Relaxed point defects in Mg4GeS2 (Fd-3m)

Each is one defect in a periodic cell, named by the atoms that it adds and removes. Nearby atoms may have rearranged, and its site needn't be the most stable one. Unless it was free, the lattice is the bulk crystal's, which may come from another functional.

One S vacancy (Ge10Mg40S19), relaxed in r2SCAN:
69
Lattice="10.8028 0 0 5.4014 -5.4014 10.8028 -10.8028 -5.4014 -16.2042" pbc="T T T"
S -5.43 -5.4 -16.185
Mg -0.075 -5.517 -13.459
S -2.701 -5.401 -13.504
Mg -5.326 -5.286 -13.548
Ge -6.769 -6.804 -12.186
Mg -0.054 -8.033 -10.898
Mg -2.567 -5.455 -10.891
S -2.689 -8.084 -10.791
S 0.029 -5.402 -10.822
Mg 2.675 -5.289 -10.732
Ge -4.085 -4.036 -9.487
Mg -2.789 -8.209 -8.18
Mg 0.113 -5.316 -8.218
Mg 2.612 -2.782 -8.205
S -5.401 -8.102 -8.102
S 2.713 -5.393 -8.097
S 0.003 -2.703 -8.108
Mg 2.789 -7.995 -8.024
Mg -5.478 -5.472 -7.981
Ge -1.359 -6.724 -6.781
Mg 5.303 -8.027 -5.493
Mg 2.795 -5.511 -5.463
Mg -0.102 -2.605 -5.493
S 2.689 -8.12 -5.413
S 5.403 -5.405 -5.382
S -2.701 -2.701 -5.401
Mg 2.567 -10.749 -5.313
Mg 0.054 -8.172 -5.307
Mg -2.765 -5.322 -5.271
Mg 5.503 -2.797 -5.31
Ge -4.034 -9.401 -4.018
Ge 1.34 -4.048 -4.043
Mg 2.613 -8.205 -2.812
Mg 8.013 -2.763 -2.779
S 0.008 -8.078 -2.689
S 8.115 -5.383 -2.675
Mg 5.5 -5.31 -2.749
S 5.399 -2.699 -2.695
Mg -2.575 -7.976 -2.588
Mg 2.79 -2.62 -2.598
Mg -0.039 -5.442 -2.476
Ge 4.007 -6.75 -1.342
Ge 9.486 -1.366 -1.316
Mg -0.037 -7.829 -0.055
Mg 8.35 -5.443 -0.05
Mg 5.296 -2.619 -0.066
Mg 2.727 -0.112 -0.071
S 8.119 -8.079 0.001
S 2.684 -2.723 -0.001
Mg 5.507 -8.183 0.066
Mg 2.452 -5.36 0.05
Mg 0.037 -2.974 0.055
Ge 6.796 -4.052 1.342
Mg 10.842 -5.361 2.476
Mg 2.575 -2.827 2.588
Mg 5.303 -5.493 2.749
S 2.688 -5.42 2.675
S 10.795 -2.725 2.689
Mg 2.789 -8.04 2.779
Mg 8.19 -2.598 2.812
Ge 9.462 -6.755 4.043
Mg 2.765 -5.481 5.271
S 5.4 -5.398 5.382
Mg 8.007 -5.292 5.463
Mg 5.5 -2.776 5.493
Ge 12.161 -4.079 6.781
Mg 5.478 -5.33 7.981
S 8.09 -5.409 8.097
Mg 10.69 -5.486 8.218
